Relaxed structures: F-43m SiGe(110) on I-42d CuInS2(110)

2 cells of SiGe(110) on 1 of CuInS2(110), with [1-12] along [1-11]; the film is strained by +0.4% and −0.6% in the plane and +0.1% along its normal. The learned potential PET-MAD placed the film on the substrate, for up to three pairs of terminations. DFT then relaxed up to 6 Å on each side of the interface, with the rest of the substrate held and the rest of the film rigid, and the same atoms of each slab alone.

The strained slab of F-43m SiGe(110) alone (Ge24H4Si24), relaxed in r2SCAN+rVV10:
52
Lattice="6.7768 0 0 -2.3177 6.3681 0 0 0 38.4" pbc="T T F"
Ge 5.468 0.979 7.688
Ge 0.921 4.163 7.688
Si 3.404 0.051 8.48
Si -1.143 3.235 8.481
Si 6.389 0.338 9.866
Ge 1.883 1.12 9.938
Si 1.841 3.522 9.866
Ge 4.112 4.304 9.938
Si 3.041 0.31 11.902
Ge 5.307 1.095 11.879
Si 5.27 3.494 11.902
Ge 0.76 4.279 11.879
Si 6.425 0.314 13.857
Ge 1.903 1.107 13.857
Si 1.878 3.498 13.857
Ge 4.132 4.291 13.857
Si 3.036 0.314 15.814
Ge 5.291 1.107 15.814
Si 5.266 3.498 15.814
Ge 0.744 4.291 15.814
Si 6.425 0.314 17.771
Ge 1.903 1.107 17.771
Si 1.878 3.498 17.771
Ge 4.132 4.291 17.771
Si 3.036 0.314 19.729
Ge 5.291 1.107 19.729
Si 5.266 3.498 19.729
Ge 0.744 4.291 19.729
Si 6.425 0.314 21.686
Ge 1.903 1.107 21.686
Si 1.878 3.498 21.686
Ge 4.132 4.291 21.686
Si 3.036 0.314 23.643
Ge 5.291 1.107 23.643
Si 5.266 3.498 23.643
Ge 0.744 4.291 23.643
Si 6.425 0.315 25.599
Ge 1.905 1.106 25.598
Si 1.877 3.499 25.599
Ge 4.134 4.29 25.598
Si 3.039 0.314 27.555
Ge 5.292 1.108 27.552
Si 5.269 3.498 27.555
Ge 0.745 4.292 27.552
Si 6.434 0.309 29.487
Ge 1.885 1.121 29.472
Si 1.887 3.493 29.487
Ge 4.114 4.305 29.472
H 2.611 0.611 30.728
H 5.719 0.813 30.697
H 4.84 3.795 30.728
H 1.172 3.997 30.697
